Relaxed structures: Fd-3m Bi2Ru2O7(111) on P4/mmm TiAl(101)

2 cells of Bi2Ru2O7(111) on 7 of TiAl(101), with [10-1] along [12-1]; the film is strained by +3.9% and +2.3% in the plane and −1.5% along its normal. The learned potential PET-MAD placed the film on the substrate, for up to three pairs of terminations. DFT then relaxed up to 6 Å on each side of the interface, with the rest of the substrate held and the rest of the film rigid, and the same atoms of each slab alone.

The strained slab of Fd-3m Bi2Ru2O7(111) alone (16 Bi, 56 O and 16 Ru atoms), relaxed in r2SCAN+rVV10:
88
Lattice="-5.6124 4.9365 0 -8.4186 -9.873 0 0 0 24" pbc="T T F"
O -11.034 -4.756 6.857
Bi -7.848 0.991 6.943
O -5.808 -0.451 7.014
O -7.486 -7.846 7.101
O -3.662 -2.279 7.133
O -6.406 -3.211 7.178
O -5.221 4.041 7.374
O -2.401 1.409 7.549
O -9.027 -0.544 7.638
Ru -12.29 -4.466 7.998
Ru -5.273 -1.823 8.048
Bi -9.204 -7.064 8.063
Bi -8.431 -2.827 8.052
Bi -5.705 -5.259 8.181
Bi -1.684 -0.535 8.243
Bi -4.46 1.998 8.255
O -6.919 1.832 8.691
O -7.919 -4.929 8.762
O -8.521 -8.95 9.085
O -11.877 -6.008 9.145
O -4.919 -3.534 9.208
O -11.406 -3.243 9.154
O -6.921 -1.706 9.17
O -4.277 -0.737 9.22
O -8.953 -2.804 10.44
O -5.578 -5.74 10.455
O -4.163 1.703 10.493
O -9.809 -7.213 10.567
O -1.929 -0.275 10.571
O -8.404 0.202 10.808
Bi -8.242 -5.021 10.908
Ru -10.981 -2.816 10.948
Bi -7.001 1.956 10.9
Ru -8.828 -8.902 11.036
Ru -11.595 -6.432 11.03
Ru -4.589 -4.018 11.047
Ru -7.445 -1.498 11.013
Ru -3.901 -0.295 10.986
O -10.63 -4.725 11.388
O -3.584 -2.294 11.443
O -7.296 -7.727 11.513
O -6.507 -3.297 11.522
O -5.905 -0.239 11.49
O -4.963 4.259 11.535
O -9.243 -8.93 12.911
O -11.505 -6.898 12.908
O -4.489 -4.43 12.908
O -10.729 -2.412 12.926
O -7.84 -1.525 12.911
O -3.713 0.056 12.926
O -8.145 -5.2 13.359
O -6.742 2.204 13.359
Bi -7.242 -7.267 13.787
Bi -6.792 -3.443 13.772
Bi -5.839 0.138 13.787
Bi -5.389 3.962 13.772
Ru -9.548 -1.119 13.921
Ru -2.532 1.349 13.921
Bi -10.257 -4.947 14.092
Bi -3.242 -2.479 14.092
O -9.807 -7.143 14.83
O -8.931 -2.835 14.818
O -1.916 -0.367 14.818
O -8.404 0.262 14.83
O -5.658 -5.777 14.878
O -4.255 1.628 14.878
O -12.433 -4.334 14.99
O -5.417 -1.865 14.99
O -9.694 -4.943 16.305
O -2.679 -2.474 16.305
Ru -9.579 -6.901 16.712
O -7.558 -6.935 16.694
O -6.985 -3.886 16.674
Ru -8.863 -3.166 16.697
Ru -1.847 -0.698 16.697
Ru -8.176 0.504 16.712
O -6.155 0.469 16.694
O -5.582 3.519 16.674
Ru -5.878 -5.676 16.77
Ru -4.475 1.729 16.77
O -9.263 -8.861 17.082
O -11.407 -7.011 17.121
O -4.392 -4.543 17.121
Bi -12.753 -4.282 17.071
O -10.533 -2.363 17.102
Bi -5.737 -1.813 17.071
O -7.86 -1.456 17.082
O -3.518 0.105 17.102

The interface (35 Al, 16 Bi, 56 O, 16 Ru and 35 Ti atoms), relaxed in r2SCAN+rVV10:
158
Lattice="-5.6124 4.9365 0 -8.4186 -9.873 0 0 0 34.56" pbc="T T F"
Al -12.63 -3.885 6.554
Al -9.824 -3.885 6.554
Al -7.017 -3.885 6.554
Al -4.211 -3.885 6.554
Al -7.017 1.052 6.554
Al -4.211 1.052 6.554
Al -1.405 1.052 6.554
Ti -11.226 -6.367 6.675
Ti -8.42 -6.367 6.675
Ti -5.614 -6.367 6.675
Ti -8.42 -1.431 6.675
Ti -5.614 -1.431 6.675
Ti -2.808 -1.431 6.675
Ti -5.614 3.506 6.675
Al -9.821 -7.248 8.932
Al -7.015 -7.248 8.932
Al -9.821 -2.311 8.932
Al -7.015 -2.311 8.932
Al -4.208 -2.311 8.932
Al -7.015 2.625 8.932
Al -4.208 2.625 8.932
Ti -8.42 -9.717 8.956
Ti -11.226 -4.78 8.956
Ti -8.42 -4.78 8.956
Ti -5.614 -4.78 8.956
Ti -8.42 0.156 8.956
Ti -5.614 0.156 8.956
Ti -2.807 0.156 8.956
Ti -8.419 -8.127 11.244
Al -12.628 -5.659 11.244
Al -9.822 -5.659 11.244
Al -7.016 -5.659 11.244
Ti -11.225 -3.19 11.244
Ti -8.419 -3.19 11.244
Ti -5.612 -3.19 11.244
Ti -2.806 -3.19 11.244
Al -9.822 -0.722 11.244
Al -7.016 -0.722 11.244
Al -4.209 -0.722 11.244
Al -1.403 -0.722 11.244
Ti -5.612 1.746 11.244
Ti -2.806 1.746 11.244
Ti -8.355 -1.635 13.437
Ti -11.296 -6.529 13.477
Ti -8.439 -6.532 13.504
Al -4.301 -4.065 13.523
Al -12.687 -4.035 13.509
Ti -5.613 -1.615 13.543
Al -1.434 0.847 13.546
Al -6.89 0.907 13.455
Al -9.798 -4.1 13.606
Ti -11.155 -1.672 13.603
Ti -2.829 -1.661 13.641
Al -4.208 0.897 13.593
Ti -5.616 3.386 13.582
Al -7.01 -4.137 13.706
Ti -8.321 -0.002 15.364
Al -9.894 -7.381 15.522
Al -7.025 -7.135 15.737
Ti -11.35 -4.759 15.836
Al -9.757 -2.373 15.806
Al -7.145 -2.566 15.944
Al -6.877 2.367 15.908
Al -4.223 2.626 15.953
Al -3.936 -2.53 16.124
Ti -5.615 -0.229 16.133
Ti -2.908 0.136 16.072
Ti -5.518 -4.767 16.334
Ti -0.156 -0.078 16.284
Ti -8.513 -5.104 16.625
O -12.727 -3.557 16.913
O -10.4 -4.996 17.483
O -10.134 -1.885 17.513
O -3.587 -2.646 17.933
O -2.849 0.449 17.947
Ru -6.431 -6.221 18.025
Ru -12.38 -5.296 18
Ru -5.654 -2.472 18.026
Ru -1.984 -1.361 18.039
O -5.848 -0.461 17.998
Bi -8.137 0.134 18.035
Ru -9.029 -3.476 18.107
Ru -4.724 1.184 18.119
O -5.431 -4.499 18.219
O -0.371 -0.167 18.224
Bi -9.788 -7.71 18.295
O -8.187 -5.396 18.518
O -7.59 -2.244 18.65
O -6.648 1.863 18.6
O -3.547 2.774 18.718
O -12.302 -4.494 19.927
O -5.995 -6.57 20.037
O -9.459 -3.632 20.09
O -5.331 -2.223 20.068
O -2.412 -1.312 20.073
O -8.454 0.011 20.105
O -4.593 0.756 20.087
O -9.8 -7.441 20.55
Ru -11.181 -3.279 20.998
Bi -7.389 -2.008 21.021
Ru -4.131 -0.908 21.036
Bi -7.163 1.791 21.022
Bi -8.634 -5.543 21.087
Bi -8.781 -9.42 21.18
Bi -4.884 -4.804 21.184
Bi -3.502 2.511 21.212
O -7.004 -4.077 21.698
O -5.658 3.244 21.751
O -7.189 -8.06 22.062
O -10.575 -4.909 22.056
O -3.556 -2.531 22.058
O -10.1 -1.946 22.107
O -5.7 -0.632 22.099
O -3.018 0.454 22.087
O -9.122 -9.122 23.538
O -11.288 -7.133 23.479
O -8.55 -6.079 23.548
O -4.272 -4.665 23.479
O -7.719 -1.718 23.538
O -7.147 1.325 23.548
Ru -7.557 -7.907 23.958
Ru -10.461 -5.395 23.996
Ru -3.446 -2.927 23.996
Ru -9.672 -1.644 24.002
Ru -6.154 -0.503 23.958
Ru -2.656 0.824 24.002
Bi -7.297 -4.196 24.059
Bi -5.894 3.208 24.059
O -9.431 -3.666 24.332
O -2.415 -1.198 24.332
O -12.18 -4.574 24.413
O -5.165 -2.106 24.413
O -6.065 -6.647 24.503
O -4.662 0.758 24.503
O -9.397 -1.205 25.789
O -2.381 1.263 25.789
O -7.97 -7.796 25.903
O -6.567 -0.392 25.903
O -10.192 -5.813 25.957
O -3.177 -3.345 25.957
O -7.353 -4.457 26.242
O -5.95 2.948 26.242
Bi -6.345 -6.462 26.8
Bi -12.93 -4.804 26.83
Bi -5.914 -2.336 26.83
Bi -4.942 0.943 26.8
Ru -9.896 -7.527 27.044
Ru -8.493 -0.123 27.044
Bi -9.231 -4.376 27.323
Bi -2.216 -1.907 27.323
O -11.429 -3.543 27.587
O -4.413 -1.075 27.587
O -9.119 -9.073 27.843
O -7.716 -1.668 27.843
O -8.561 -6.348 27.92
O -7.158 1.057 27.92
O -11.343 -7.228 28.001
O -4.328 -4.76 28.001

The strained slab of Fd-3m Bi2Ru2O7(111) alone (16 Bi, 56 O and 16 Ru atoms), relaxed in r2SCAN+rVV10:
88
Lattice="-5.6124 4.9365 0 -8.4186 -9.873 0 0 0 24" pbc="T T F"
O -6.978 -8.034 6.975
Bi -10.046 -7.149 7.027
O -10.564 -4.991 6.961
O -3.547 -2.573 6.973
O -9.973 -2.062 7.006
O -5.585 -0.625 6.984
Bi -8.718 0.099 7.026
O -3.003 0.321 6.98
Ru -6.191 -6.385 7.332
Ru -4.766 1.011 7.342
Ru -12.544 -4.911 7.365
O -5.235 -4.526 7.409
Ru -9.045 -3.743 7.434
Ru -5.502 -2.442 7.372
Ru -2.052 -1.301 7.425
O -3.788 2.887 7.413
O -8.067 -5.531 7.692
O -6.601 1.918 7.699
O -7.442 -2.619 7.768
O -0.434 -0.168 7.779
O -9.778 -7.433 9.097
O -8.38 -0.057 9.094
O -6.125 -6.649 9.205
O -12.294 -4.692 9.232
O -5.269 -2.222 9.233
O -4.712 0.742 9.216
O -9.394 -3.678 9.268
O -2.378 -1.199 9.275
Bi -6.825 1.5 10.027
Bi -8.22 -5.913 10.055
Bi -7.635 -2.127 10.115
Bi -0.648 0.324 10.084
Ru -11.154 -3.362 10.165
Ru -4.137 -0.897 10.17
Bi -4.75 -4.533 10.364
Bi -3.348 2.899 10.356
O -5.561 3.238 10.746
O -6.953 -4.168 10.75
O -7.239 -7.912 11.117
O -5.865 -0.538 11.101
O -10.677 -5.071 11.153
O -3.659 -2.607 11.153
O -9.992 -1.974 11.165
O -2.981 0.478 11.176
O -9.14 -9.141 12.611
O -11.306 -7.152 12.552
O -8.568 -6.098 12.621
O -4.29 -4.684 12.552
O -7.737 -1.736 12.611
O -7.165 1.307 12.621
Ru -7.575 -7.926 13.031
Ru -6.172 -0.521 13.031
Ru -10.479 -5.414 13.069
Bi -7.315 -4.215 13.132
Ru -3.464 -2.946 13.069
Ru -9.69 -1.663 13.075
Ru -2.674 0.806 13.075
Bi -5.912 3.19 13.132
O -9.449 -3.685 13.405
O -2.433 -1.216 13.405
O -12.198 -4.593 13.486
O -5.183 -2.125 13.486
O -6.083 -6.666 13.576
O -4.68 0.739 13.576
O -9.415 -1.224 14.862
O -2.399 1.244 14.862
O -7.988 -7.815 14.976
O -10.21 -5.831 15.03
O -3.195 -3.363 15.03
O -6.585 -0.41 14.976
O -7.371 -4.476 15.315
O -5.968 2.929 15.315
Bi -6.363 -6.481 15.873
Bi -12.948 -4.823 15.903
Bi -5.932 -2.355 15.903
Bi -4.96 0.924 15.873
Ru -9.914 -7.546 16.117
Ru -8.511 -0.141 16.117
Bi -9.249 -4.394 16.396
Bi -2.234 -1.926 16.396
O -11.447 -3.562 16.66
O -4.431 -1.093 16.66
O -9.137 -9.091 16.916
O -7.734 -1.687 16.916
O -8.579 -6.366 16.993
O -7.176 1.038 16.993
O -11.361 -7.247 17.075
O -4.346 -4.778 17.075
